Relaxed surfaces of PrGeRu (P4/nmm)

Miller indices refer to the conventional cell with roughly a = 4.3 Å, c = 7.0 Å. A slab's termination, or an adsorbate's site, needn't be the most stable one. Unless it was free, the lattice is the bulk crystal's, which may come from another functional.

A (001) slab (4 Ge, 4 Pr and 4 Ru atoms), relaxed in r2SCAN:
12
Lattice="4.312 0 0 0 4.312 0 0 0 26.8661" pbc="T T F"
Pr 3.234 3.234 7.849
Ge 1.078 1.078 8.671
Ru 3.234 1.078 9.959
Ru 1.078 3.234 9.959
Ge 3.234 3.234 11.256
Pr 1.078 1.078 12.163
Pr 3.234 3.234 14.703
Ge 1.078 1.078 15.61
Ru 3.234 1.078 16.907
Ru 1.078 3.234 16.907
Ge 3.234 3.234 18.195
Pr 1.078 1.078 19.017

A (100) slab (8 Ge, 8 Pr and 8 Ru atoms), relaxed in r2SCAN:
24
Lattice="4.312 0 0 0 6.9592 0 0 0 30.6521" pbc="T T F"
Pr 1.078 1.812 7.537
Ge 1.078 5.745 7.724
Ru 3.234 6.938 7.937
Pr 3.234 4.808 9.857
Ru 1.078 0.092 9.971
Ge 3.234 1.381 9.962
Ru 3.234 0.027 12.086
Pr 1.078 2.211 12.116
Ge 1.078 5.695 12.074
Ru 1.078 0.007 14.246
Pr 3.234 4.802 14.232
Ge 3.234 1.293 14.254
Pr 1.078 2.157 16.42
Ge 1.078 5.666 16.398
Ru 3.234 6.952 16.406
Pr 3.234 4.749 18.536
Ge 3.234 1.264 18.578
Ru 1.078 6.933 18.566
Ge 1.078 5.578 20.69
Ru 3.234 6.867 20.681
Pr 1.078 2.152 20.795
Ru 1.078 0.021 22.715
Ge 3.234 1.214 22.928
Pr 3.234 5.148 23.115

A (110) slab (20 Ge, 20 Pr and 20 Ru atoms), relaxed in r2SCAN:
60
Lattice="6.0981 0 0 0 13.9185 0 0 0 30.8054" pbc="T T F"
Ru 1.525 0 8.056
Ru 4.574 0 8.056
Pr 0 2.088 9.138
Pr 3.049 11.83 9.138
Pr 3.049 4.973 9.256
Pr 0 8.946 9.256
Ge 3.049 1.391 9.372
Ge 0 5.552 9.428
Ge 3.049 8.366 9.428
Ge 0 12.528 9.372
Ru 1.525 6.959 10.767
Ru 4.574 6.959 10.767
Ru 1.525 0 10.851
Ru 4.574 0 10.851
Ge 3.049 5.614 12.332
Ge 0 8.304 12.332
Ge 0 1.277 12.367
Pr 3.049 2.158 12.394
Pr 0 4.705 12.401
Pr 3.049 9.214 12.401
Pr 0 11.76 12.394
Ge 3.049 12.641 12.367
Ru 1.525 6.959 13.796
Ru 4.574 6.959 13.796
Ru 1.525 0 13.919
Ru 4.574 0 13.919
Ge 0 5.687 15.346
Ge 3.049 8.231 15.346
Pr 0 2.163 15.426
Pr 3.049 4.796 15.379
Pr 0 9.123 15.379
Pr 3.049 11.755 15.426
Ge 3.049 1.272 15.46
Ge 0 12.646 15.46
Ru 1.525 6.959 16.887
Ru 4.574 6.959 16.887
Ru 1.525 0 17.009
Ru 4.574 0 17.009
Pr 3.049 2.255 18.405
Pr 0 4.801 18.411
Ge 3.049 5.682 18.438
Ge 0 8.237 18.438
Pr 3.049 9.118 18.411
Pr 0 11.664 18.405
Ge 0 1.345 18.473
Ge 3.049 12.574 18.473
Ru 1.525 0 20.038
Ru 4.574 0 20.038
Ru 1.525 6.959 19.954
Ru 4.574 6.959 19.954
Ge 3.049 1.407 21.377
Ge 0 5.568 21.433
Ge 3.049 8.35 21.433
Ge 0 12.511 21.377
Pr 0 1.987 21.55
Pr 3.049 11.932 21.55
Pr 3.049 4.871 21.667
Pr 0 9.048 21.667
Ru 1.525 6.959 22.75
Ru 4.574 6.959 22.75

A (103) slab (10 Ge, 10 Pr and 10 Ru atoms), relaxed in r2SCAN:
30
Lattice="4.312 0 0 0 14.6893 0 0 0 27.0277" pbc="T T F"
Ge 3.234 0.016 8.034
Pr 1.078 12.422 8.227
Ru 1.078 0.35 9.224
Ge 3.234 10.779 9.937
Pr 1.078 8.487 10.141
Ru 3.234 13.272 10.21
Pr 3.234 1.672 10.483
Ru 1.078 11.31 11.08
Ge 1.078 13.782 11.326
Ge 3.234 6.958 11.867
Pr 1.078 4.695 12.052
Ru 3.234 9.445 12.056
Ru 1.078 7.537 13.016
Pr 3.234 12.294 13.099
Ge 1.078 10.009 13.237
Ge 3.234 3.179 13.791
Pr 1.078 0.895 13.929
Ru 3.234 5.651 14.011
Ru 1.078 3.744 14.972
Pr 3.234 8.493 14.975
Ge 1.078 6.23 15.16
Ge 3.234 14.095 15.702
Ru 3.234 1.878 15.948
Pr 1.078 11.517 16.544
Ru 1.078 14.605 16.817
Pr 3.234 4.701 16.886
Ge 1.078 2.409 17.091
Ru 3.234 12.838 17.803
Pr 3.234 0.766 18.8
Ge 1.078 13.172 18.993

A (113) slab (12 Ge, 12 Pr and 12 Ru atoms), relaxed in r2SCAN:
36
Lattice="6.0981 0 0 3.0491 11.4936 0 0 0 26.4041" pbc="T T F"
Pr 6.098 2.241 7.833
Ge 3.049 2.302 8.544
Ge 3.049 6.33 8.802
Ru 1.632 4.32 8.862
Ru 4.466 4.32 8.862
Pr 6.098 6.677 9.102
Pr 6.098 10.839 9.687
Ge 3.049 11.31 10.394
Ru 1.528 1.771 10.455
Ru 4.57 1.771 10.455
Ge 6.098 3.81 10.68
Pr 3.049 4.297 11.346
Pr 3.049 8.322 11.337
Ge 6.098 8.828 12.136
Ru 4.579 10.818 12.304
Ru 7.617 10.818 12.304
Ge 3.049 1.303 12.431
Pr 6.098 1.858 13.116
Pr 6.098 5.93 13.288
Ge 3.049 6.485 13.973
Ru 4.568 8.464 14.1
Ru 7.628 8.464 14.1
Ge 3.049 10.453 14.268
Pr 3.049 3.491 15.058
Pr 6.098 10.96 15.068
Ge 6.098 3.978 15.724
Ru 4.57 6.017 15.949
Ru 7.627 6.017 15.949
Ge 6.098 7.972 16.01
Pr 3.049 8.443 16.717
Pr 6.098 1.111 17.302
Ru 1.632 3.468 17.542
Ru 4.466 3.468 17.542
Ge 3.049 1.458 17.602
Ge 3.049 5.486 17.86
Pr 6.098 5.547 18.572

A (112) slab (10 Ge, 10 Pr and 10 Ru atoms), relaxed in r2SCAN:
30
Lattice="6.0981 0 0 0 9.253 0 0 0 25.3239" pbc="T T F"
Pr 0 3.233 7.716
Ge 3.049 7.426 7.909
Pr 0 7.86 8.154
Ru 1.629 5.464 8.351
Ru 4.47 5.464 8.351
Ge 3.049 3.431 8.452
Pr 3.049 0.641 9.993
Ge 0 5.275 10.23
Ru 1.514 3.224 10.39
Ru 4.585 3.224 10.39
Ge 0 1.244 10.642
Pr 3.049 5.896 10.782
Pr 0 7.846 12.343
Ge 3.049 3.148 12.383
Ru 1.51 1.215 12.662
Ru 4.588 1.215 12.662
Ge 3.049 8.535 12.941
Pr 0 3.838 12.981
Pr 3.049 5.787 14.542
Ge 0 1.187 14.682
Ru 1.514 8.46 14.934
Ru 4.585 8.46 14.934
Ge 0 6.408 15.094
Pr 3.049 1.789 15.331
Ge 3.049 8.252 16.872
Ru 1.629 6.219 16.973
Ru 4.47 6.219 16.973
Pr 0 3.823 17.17
Ge 3.049 4.257 17.415
Pr 0 8.451 17.608

A (212) slab (14 Ge, 14 Pr and 14 Ru atoms), relaxed in r2SCAN:
42
Lattice="8.1869 0 0 -2.2712 9.3707 0 0 0 26.5235" pbc="T T F"
Pr -0.076 2.538 8.045
Ru 6.566 0.15 8.055
Ge 3.428 7.205 8.053
Pr 3.89 0.508 8.323
Ge 6.563 5.094 8.549
Ru 5.457 2.938 8.927
Ru 4.315 5.438 9.465
Pr 6.068 7.973 9.509
Ge 3.074 3.25 9.676
Pr 1.264 5.807 10.011
Ge 6.523 1.117 10.322
Ru 3.11 8.202 10.324
Ru 4.187 1.529 11.167
Ge 0.861 8.661 11.357
Pr 6.113 3.955 11.496
Pr 1.236 1.772 11.809
Ge 4.184 6.45 11.765
Ru 3.071 4.199 11.985
Ru 1.935 6.92 12.815
Ge 0.851 4.683 13.031
Pr 3.79 9.315 13.127
Pr -1.044 7.225 13.397
Ge 4.167 2.486 13.493
Ru 3.083 0.249 13.708
Ru 1.947 2.97 14.539
Pr 3.782 5.397 14.715
Ge 0.834 0.719 14.758
Pr 7.092 3.214 15.027
Ge 1.885 7.879 15.166
Ru 0.831 5.64 15.357
Ge 6.682 6.052 16.201
Ru -0.363 8.337 16.199
Pr 3.754 1.362 16.513
Ge 1.944 3.919 16.848
Pr 4.866 8.567 17.014
Ru 0.703 1.731 17.059
Ru -0.439 4.231 17.597
Ge 6.642 2.075 17.974
Pr 1.128 6.661 18.201
Pr 5.094 4.631 18.478
Ru -1.548 7.019 18.468
Ge -0.681 9.334 18.47

A (102) slab (10 Ge, 10 Pr and 10 Ru atoms), relaxed in r2SCAN:
30
Lattice="4.312 0 0 0 11.0818 0 0 0 29.7557" pbc="T T F"
Ge 3.234 1.325 7.96
Pr 1.078 10.171 8.546
Ru 1.078 1.843 9.067
Pr 3.234 3.337 10.135
Ru 3.234 0.279 10.341
Ge 3.234 8.853 10.54
Pr 1.078 6.638 11.186
Ge 1.078 1.016 11.368
Ru 1.078 9.594 11.55
Ru 3.234 7.907 12.872
Ge 3.234 5.429 13.185
Pr 3.234 10.936 13.298
Pr 1.078 3.214 13.772
Ge 1.078 8.691 13.908
Ru 1.078 6.227 14.216
Ru 3.234 4.543 15.54
Ge 3.234 2.079 15.848
Pr 3.234 7.556 15.984
Pr 1.078 10.916 16.457
Ge 1.078 5.341 16.57
Ru 1.078 2.863 16.884
Ru 3.234 1.175 18.206
Ge 3.234 9.753 18.388
Pr 3.234 4.132 18.57
Ge 1.078 1.916 19.216
Ru 1.078 10.491 19.415
Pr 1.078 7.433 19.621
Ru 3.234 8.926 20.688
Pr 3.234 0.599 21.21
Ge 1.078 9.445 21.796

A (301) slab (16 Ge, 16 Pr and 16 Ru atoms), relaxed in r2SCAN:
48
Lattice="4.312 0 0 0 21.3184 0 0 0 26.6397" pbc="T T F"
Ge 3.234 5.538 7.772
Pr 1.078 19.071 7.948
Ru 1.078 6.582 8.307
Pr 3.234 8.471 8.332
Ru 3.234 20.576 8.915
Ge 1.078 0.494 9.064
Ge 3.234 11.811 9.317
Pr 1.078 3.884 9.476
Pr 3.234 14.794 9.552
Ru 1.078 12.983 9.766
Ru 3.234 6.046 10.268
Ge 3.234 18.55 10.387
Ge 1.078 7.255 10.642
Ru 1.078 19.788 10.749
Pr 1.078 10.517 11.201
Pr 3.234 0.694 11.307
Ru 3.234 12.708 11.774
Ge 3.234 4.149 11.896
Ge 1.078 13.905 12.058
Ru 1.078 5.353 12.287
Pr 1.078 17.154 12.253
Ru 3.234 19.305 12.795
Pr 3.234 7.444 12.895
Ge 1.078 20.536 13.13
Ge 3.234 10.924 13.51
Pr 1.078 2.698 13.745
Ru 1.078 12.155 13.845
Ru 3.234 4.789 14.353
Pr 3.234 14.307 14.387
Ge 3.234 17.555 14.581
Ge 1.078 5.993 14.744
Ru 1.078 18.753 14.865
Pr 1.078 9.448 15.333
Pr 3.234 20.944 15.438
Ru 3.234 11.673 15.891
Ge 3.234 2.887 15.998
Ge 1.078 12.91 16.253
Ru 1.078 4.096 16.371
Ru 3.234 18.478 16.873
Pr 1.078 16.666 17.087
Pr 3.234 6.258 17.163
Ge 1.078 19.649 17.322
Ge 3.234 9.648 17.576
Ru 1.078 10.884 17.725
Pr 1.078 1.671 18.308
Ru 3.234 3.56 18.333
Pr 3.234 12.39 18.692
Ge 1.078 4.604 18.868

A (223) slab (16 Ge, 16 Pr and 16 Ru atoms), relaxed in r2SCAN with the first 20 atoms held:
48
Lattice="6.0981 0 0 3.0491 16.6552 0 0 0 25.6077" pbc="T T F"
Ru 4.574 13.306 10.893
Ru 7.623 13.306 10.893
Pr 3.049 10.652 10.973
Ge 6.098 11.389 11.458
Ge 6.098 6.058 11.602
Pr 3.049 6.795 12.086
Pr 3.049 1.488 12.247
Ru 1.525 4.141 12.167
Ru 4.574 4.141 12.167
Ge 6.098 2.225 12.732
Ge 3.049 13.548 12.876
Ru 4.574 11.631 13.441
Ru 7.623 11.631 13.441
Pr 6.098 14.285 13.36
Pr 6.098 8.978 13.521
Ge 3.049 9.715 14.006
Ge 3.049 4.383 14.15
Pr 6.098 5.12 14.635
Ru 1.525 2.467 14.715
Ru 4.574 2.467 14.715
Ge 6.098 0.54 7.897
Pr 3.049 0.989 8.113
Pr 6.098 12.983 8.253
Ru 4.461 15.282 8.585
Ru 7.735 15.282 8.585
Ge 3.049 13.262 8.946
Ge 3.049 7.784 9.096
Pr 6.098 8.258 9.353
Pr 6.098 3.477 9.456
Ru 1.641 5.878 9.751
Ru 4.457 5.878 9.751
Ge 3.049 3.86 10.179
Ge 6.098 15.323 10.457
Pr 3.049 16.048 10.92
Pr 3.049 16.38 14.687
Ge 3.049 0.45 15.151
Ge 6.098 11.912 15.428
Ru 4.691 9.894 15.857
Ru 7.506 9.895 15.857
Pr 3.049 12.295 16.152
Pr 3.049 7.514 16.255
Ge 6.098 7.989 16.512
Ge 6.098 2.511 16.661
Ru 1.412 0.491 17.023
Ru 4.686 0.491 17.023
Pr 3.049 2.79 17.355
Pr 6.098 14.783 17.494
Ge 3.049 15.232 17.711
